Relaxed structures: I4/mmm MoSi2(101) on P63/mmc Hf(0001)

4 cells of MoSi2(101) on 6 of Hf(0001), with [010] along [11-20]; the film is strained by −0.5% and −2.1% in the plane and +0.5% along its normal. The learned potential PET-MAD placed the film on the substrate, for up to three pairs of terminations. DFT then relaxed up to 6 Å on each side of the interface, with the rest of the substrate held and the rest of the film rigid, and the same atoms of each slab alone.

The interface (30 Hf, 16 Mo and 32 Si atoms), relaxed in r2SCAN+rVV10:
78
Lattice="3.1827 0 0 0 16.5379 0 0 0 35.84" pbc="T T F"
Hf 1.588 0.919 6.63
Hf 3.179 3.675 6.63
Hf 1.588 6.431 6.63
Hf 3.179 9.188 6.63
Hf 1.588 11.944 6.63
Hf 3.179 14.7 6.63
Hf 3.182 1.836 9.051
Hf 1.591 4.592 9.051
Hf 3.182 7.349 9.051
Hf 1.591 10.105 9.051
Hf 3.182 12.861 9.051
Hf 1.591 15.618 9.051
Hf 1.591 0.919 11.614
Hf 0 3.675 11.614
Hf 1.591 6.431 11.614
Hf 0 9.188 11.614
Hf 1.591 11.944 11.614
Hf 0 14.7 11.614
Hf 1.482 15.702 14.05
Hf 2.974 1.855 14.135
Hf 0.112 7.433 14.051
Hf 1.802 10.124 14.134
Hf 1.369 4.552 14.202
Hf 0.229 12.819 14.204
Hf 1.894 6.446 16.424
Hf 2.884 14.714 16.423
Hf 1.04 0.842 16.609
Hf 0.558 9.111 16.609
Hf 2.744 3.552 16.826
Hf 2.041 11.82 16.827
Si 0.742 5.391 18.515
Si 0.856 13.661 18.514
Si 2.497 1.412 18.681
Si 2.284 9.681 18.681
Mo 2.37 7.229 19.405
Mo 2.411 15.498 19.405
Mo 0.856 3.074 19.522
Mo 0.742 11.343 19.521
Si 0.836 0.687 20.465
Si 2.401 4.856 20.452
Si 0.762 8.956 20.465
Si 2.38 13.125 20.451
Si 2.419 2.479 21.446
Si 0.793 6.616 21.388
Si 2.362 10.748 21.446
Si 0.805 14.885 21.388
Mo 2.404 0.096 22.422
Mo 0.806 4.247 22.428
Mo 2.377 8.365 22.422
Mo 0.792 12.515 22.427
Si 0.809 1.866 23.424
Si 2.393 6.004 23.413
Si 0.79 10.135 23.424
Si 2.389 14.273 23.413
Si 2.39 3.643 24.401
Si 0.799 7.777 24.401
Si 2.39 11.912 24.401
Si 0.799 16.046 24.401
Mo 2.391 1.278 25.374
Mo 0.8 5.412 25.374
Mo 2.391 9.547 25.374
Mo 0.8 13.681 25.374
Si 0.799 3.038 26.4
Si 2.391 7.173 26.4
Si 0.799 11.307 26.4
Si 2.391 15.442 26.4
Si 0.8 0.673 27.384
Si 2.391 4.807 27.384
Si 0.8 8.942 27.384
Si 2.391 13.076 27.384
Mo 2.391 2.41 28.293
Mo 0.8 6.544 28.293
Mo 2.391 10.679 28.293
Mo 0.8 14.813 28.293
Si 2.39 0.027 29.218
Si 0.798 4.162 29.218
Si 2.39 8.296 29.218
Si 0.798 12.431 29.218

The strained slab of I4/mmm MoSi2(101) alone (16 Mo and 32 Si atoms), relaxed in r2SCAN+rVV10:
48
Lattice="3.1827 0 0 0 16.5379 0 0 0 24" pbc="T T F"
Si 2.391 1.403 6.681
Si 0.799 5.538 6.681
Si 2.391 9.672 6.681
Si 0.799 13.807 6.681
Mo 0.8 3.138 7.598
Mo 2.391 7.273 7.598
Mo 0.8 11.408 7.598
Mo 2.391 15.542 7.598
Si 0.8 0.737 8.503
Si 2.391 4.871 8.503
Si 0.8 9.006 8.503
Si 2.391 13.14 8.503
Si 2.391 2.509 9.494
Si 0.8 6.644 9.494
Si 2.391 10.778 9.494
Si 0.8 14.912 9.494
Mo 2.391 0.147 10.522
Mo 0.8 4.281 10.522
Mo 2.391 8.415 10.522
Mo 0.8 12.55 10.522
Si 0.8 1.913 11.499
Si 2.391 6.048 11.499
Si 0.8 10.182 11.499
Si 2.391 14.316 11.499
Si 2.39 3.689 12.494
Si 0.799 7.823 12.494
Si 2.39 11.958 12.494
Si 0.799 16.092 12.494
Mo 2.391 1.324 13.466
Mo 0.8 5.458 13.466
Mo 2.391 9.593 13.466
Mo 0.8 13.727 13.466
Si 0.8 3.085 14.492
Si 2.391 7.219 14.492
Si 0.8 11.354 14.492
Si 2.391 15.488 14.492
Si 0.8 0.719 15.476
Si 2.392 4.853 15.476
Si 0.8 8.988 15.476
Si 2.392 13.122 15.476
Mo 2.392 2.456 16.385
Mo 0.8 6.59 16.385
Mo 2.392 10.725 16.385
Mo 0.8 14.859 16.385
Si 2.39 0.073 17.311
Si 0.799 4.208 17.311
Si 2.39 8.342 17.311
Si 0.799 12.477 17.311
